Relaxed structures: BiTlF6

In BiTlF6, every Bi atom was replaced by Ga or Sb. Each began in the structure of BiTlF6, and the atoms and the lattice relaxed within its symmetry.

BiTlF6 (R-3), relaxed in HSE06 (our DFT code):
{"group": "R-3", "cell": {"a": 6.203, "c": 15.286}, "sites": [["Bi", "3b", 0, 0, 0.5], ["F", "18f", 0.0069, 0.4694, 0.7483], ["Tl", "3a", 0, 0, 0]]}

BiTlF6 (R-3), relaxed in TPSSh (VASP):
{"group": "R-3", "cell": {"a": 5.968, "c": 15.453}, "sites": [["Bi", "3b", 0, 0, 0.5], ["F", "18f", 0.0073, 0.411, 0.7486], ["Tl", "3a", 0, 0, 0]]}

GaTlF6 (R-3), relaxed in optB88-vdW (Quantum ESPRESSO):
{"group": "R-3", "cell": {"a": 5.082, "c": 14.295}, "sites": [["F", "18f", 0.0081, 0.6966, 0.4223], ["Ga", "3b", 0, 0, 0.5], ["Tl", "3a", 0, 0, 0]]}

GaTlF6 (R-3), relaxed in r2SCAN-L (VASP):
{"group": "R-3", "cell": {"a": 5.075, "c": 14.235}, "sites": [["F", "18f", 0.0036, 0.3071, 0.4225], ["Ga", "3b", 0, 0, 0.5], ["Tl", "3a", 0, 0, 0]]}

GaTlF6 (R-3), relaxed in TPSSh (VASP):
{"group": "R-3", "cell": {"a": 5.286, "c": 14.129}, "sites": [["F", "18f", 0.0269, 0.6391, 0.2444], ["Ga", "3b", 0, 0, 0.5], ["Tl", "3a", 0, 0, 0]]}

SbTlF6 (R-3), relaxed in PBEsol (our DFT code) (doubtful):
{"group": "R-3", "cell": {"a": 6.357, "c": 16.241}, "sites": [["F", "18f", 0.0536, 0.2675, 0.5679], ["Sb", "3b", 0, 0, 0.5], ["Tl", "3a", 0, 0, 0]]}

SbTlF6 (R-3), relaxed in HSE06 (our DFT code):
{"group": "R-3", "cell": {"a": 6.649, "c": 16.4}, "sites": [["F", "18f", 0.0683, 0.5698, 0.2333], ["Sb", "3b", 0, 0, 0.5], ["Tl", "3a", 0, 0, 0]]}

SbTlF6 (R-3), relaxed in TPSSh (VASP) (doubtful: it relaxed to a cell whose proportions differ from the given one's by over 8%):
{"group": "R-3", "cell": {"a": 6.057, "c": 16.813}, "sites": [["F", "18f", 0.0023, 0.2582, 0.5659], ["Sb", "3b", 0, 0, 0.5], ["Tl", "3a", 0, 0, 0]]}
